Relaxed surfaces of NaSi16Y14Li (Pmm2)

Miller indices refer to the conventional cell with roughly a = 4.3 Å, b = 3.8 Å, c = 42.1 Å. A slab's termination, or an adsorbate's site, needn't be the most stable one. Unless it was free, the lattice is the bulk crystal's, which may come from another functional.

A (111) slab (4 Li, 4 Na, 64 Si and 56 Y atoms), relaxed in r2SCAN with the first 48 atoms held:
128
Lattice="5.7608 0 0 2.5472 42.2157 0 0 0 26.6051" pbc="T T F"
Si 5.428 40.275 11.209
Na 2.547 41.257 11.276
Li 2.88 1.113 11.417
Si 5.761 1.939 11.473
Si 7.034 24.532 11.574
Y 4.154 25.214 11.62
Y 7.034 27.523 11.777
Si 4.154 28.207 11.824
Si 2.88 8.625 11.927
Y 5.761 9.31 11.974
Y 2.88 11.622 12.131
Si 5.761 12.305 12.177
Si 7.034 35.071 12.29
Y 4.154 35.746 12.336
Y 7.034 38.114 12.497
Si 4.154 38.716 12.537
Si 2.88 19.167 12.643
Y 5.761 19.849 12.69
Y 2.88 22.158 12.846
Si 5.761 22.84 12.893
Si 4.487 3.298 12.999
Y 1.607 3.886 13.039
Y 4.487 6.263 13.201
Si 1.607 6.935 13.246
Si 2.88 29.702 13.359
Y 5.761 30.384 13.405
Y 2.88 32.698 13.562
Si 5.761 33.38 13.609
Si 4.487 13.8 13.713
Y 1.607 14.484 13.759
Y 4.487 16.792 13.916
Si 1.607 17.475 13.962
Si 2.88 40.081 14.064
Na 5.761 41.063 14.131
Li 0.333 0.919 14.271
Si 3.214 1.745 14.327
Si 4.487 24.338 14.428
Y 1.607 25.02 14.475
Y 4.487 27.329 14.632
Si 7.368 28.013 14.678
Si 6.094 8.431 14.782
Y 3.214 9.116 14.828
Y 6.094 11.429 14.985
Si 3.214 12.111 15.032
Si 4.487 34.877 15.144
Y 7.368 35.553 15.19
Y 4.487 37.921 15.351
Si 7.368 38.522 15.392
Si 2.391 30.052 7.698
Y 5.239 30.767 7.788
Y 2.36 33.026 7.945
Si 5.271 33.768 7.947
Si 3.999 14.147 8.053
Y 1.084 14.864 8.141
Na 5.227 41.411 8.221
Y 3.956 17.128 8.296
Si 1.107 17.856 8.305
Si 8.114 40.373 8.413
Si 2.679 2.155 8.747
Si 3.963 24.672 8.735
Li 5.602 1.182 8.818
Y 6.813 25.388 8.818
Si 6.74 28.434 8.884
Y 3.856 27.682 8.969
Si 5.573 8.764 9.08
Y 2.664 9.489 9.171
Si 2.588 12.533 9.236
Y 5.464 11.783 9.323
Si 3.859 35.187 9.336
Y 6.754 35.908 9.505
Y 3.878 38.294 9.638
Si 5.447 19.301 9.686
Si 6.763 38.969 9.669
Y 2.554 20.026 9.866
Si 2.555 23.077 9.935
Y 5.43 22.345 10.027
Si 1.341 3.423 10.136
Y 4.207 4.082 10.186
Si 4.172 7.191 10.289
Y 1.312 6.471 10.377
Si 5.451 29.869 10.534
Y 2.557 30.588 10.578
Y 5.434 32.859 10.737
Si 2.571 33.577 10.784
Si 1.296 13.971 10.889
Y 4.161 14.687 10.93
Y 1.279 16.958 11.086
Si 4.168 17.677 11.139
Si 6.081 18.965 15.466
Y 3.21 19.683 15.519
Y 6.09 21.956 15.674
Si 3.193 22.671 15.716
Si 1.932 3.084 15.849
Y 4.823 3.727 15.873
Y 1.939 6.079 16.027
Si 4.799 6.786 16.072
Y 3.224 30.189 16.219
Si 6.095 29.459 16.319
Y 6.116 32.497 16.374
Y 4.823 14.301 16.575
Si 3.225 33.216 16.551
Si 1.937 13.567 16.665
Y 1.938 16.617 16.738
Si 4.804 17.342 16.917
Li 3.707 0.721 16.963
Si 6.155 39.811 17.085
Na 3.309 40.867 17.183
Si 0.662 1.615 17.311
Y 4.79 24.857 17.281
Si 1.905 24.108 17.37
Y 1.833 27.151 17.436
Si 4.684 27.867 17.518
Y 0.652 8.972 17.627
Si 3.529 8.228 17.714
Y 3.444 11.266 17.789
Si 6.292 11.982 17.873
Si 7.58 34.603 17.962
Y 4.751 35.301 18.014
Y 7.729 37.625 18.172
Si 4.861 38.137 18.216
Si 3.385 18.787 18.3
Y 6.297 19.513 18.31
Y 3.409 21.778 18.463
Si 6.256 22.492 18.553
Si 5.147 3.107 18.675
Y 2.264 3.602 18.701
Y 5.058 5.956 18.858
Si 2.127 6.638 18.904

A (010) slab (3 Li, 3 Na, 48 Si and 42 Y atoms), relaxed in r2SCAN with the first 32 atoms held:
96
Lattice="4.3026 0 0 0 42.1186 0 0 0 24.8767" pbc="T T F"
Si 0 1.943 11.481
Y 2.151 3.992 11.481
Si 2.151 7.048 11.481
Y 0 9.332 11.481
Si 0 12.333 11.481
Y 2.151 14.615 11.481
Si 2.151 17.612 11.481
Y 0 19.895 11.481
Si 0 22.893 11.481
Y 2.151 25.175 11.481
Si 2.151 28.175 11.481
Y 0 30.454 11.481
Si 0 33.457 11.481
Y 2.151 35.732 11.481
Si 2.151 38.708 11.481
Na 0 41.158 11.481
Li 2.151 1.115 13.396
Si 0 3.403 13.396
Y 0 6.375 13.396
Si 2.151 8.645 13.396
Y 2.151 11.649 13.396
Si 0 13.929 13.396
Y 0 16.928 13.396
Si 2.151 19.211 13.396
Y 2.151 22.209 13.396
Si 0 24.491 13.396
Y 0 27.489 13.396
Si 2.151 29.771 13.396
Y 2.151 32.773 13.396
Si 0 35.055 13.396
Y 0 38.105 13.396
Si 2.151 40.173 13.396
Si 0 2.187 7.546
Na 0 41.031 7.483
Y 2.151 4.035 7.598
Si 2.151 7.248 7.587
Y 0 9.281 7.616
Si 0 12.502 7.581
Y 2.151 14.542 7.617
Si 2.151 17.773 7.581
Y 0 19.818 7.615
Si 0 23.048 7.581
Y 2.151 25.092 7.615
Si 2.151 28.314 7.583
Y 0 30.359 7.612
Si 0 33.523 7.589
Y 2.151 35.553 7.566
Si 2.151 38.461 7.708
Li 2.151 1.172 9.374
Si 2.151 40.057 9.441
Y 0 6.381 9.498
Si 2.151 8.64 9.534
Y 2.151 11.646 9.514
Si 0 13.899 9.53
Y 0 16.921 9.511
Si 2.151 19.175 9.527
Y 2.151 22.196 9.511
Si 0 24.449 9.527
Y 0 27.468 9.513
Si 2.151 29.715 9.528
Y 2.151 32.717 9.536
Si 0 34.937 9.524
Si 0 3.375 9.571
Y 0 37.985 9.575
Y 2.151 4.174 15.26
Y 0 9.398 15.337
Si 2.151 17.656 15.35
Si 0 22.927 15.349
Si 2.151 28.196 15.344
Si 0 33.432 15.336
Si 2.151 38.681 15.297
Si 0 2.069 15.433
Si 2.151 7.179 15.357
Si 0 12.394 15.35
Y 2.151 14.64 15.362
Y 0 19.907 15.365
Y 2.151 25.177 15.364
Y 0 30.442 15.359
Y 2.151 35.692 15.383
Na 0 41.123 15.62
Li 2.151 1.815 17.248
Si 0 3.665 17.16
Y 0 6.576 17.312
Si 2.151 8.599 17.287
Y 2.151 11.753 17.265
Si 0 13.798 17.292
Y 0 17.014 17.263
Si 2.151 19.056 17.295
Y 2.151 22.283 17.262
Si 0 24.327 17.295
Y 0 27.55 17.26
Si 2.151 29.583 17.297
Y 2.151 32.781 17.257
Si 0 34.795 17.289
Y 0 37.9 17.301
Si 2.151 39.662 17.429
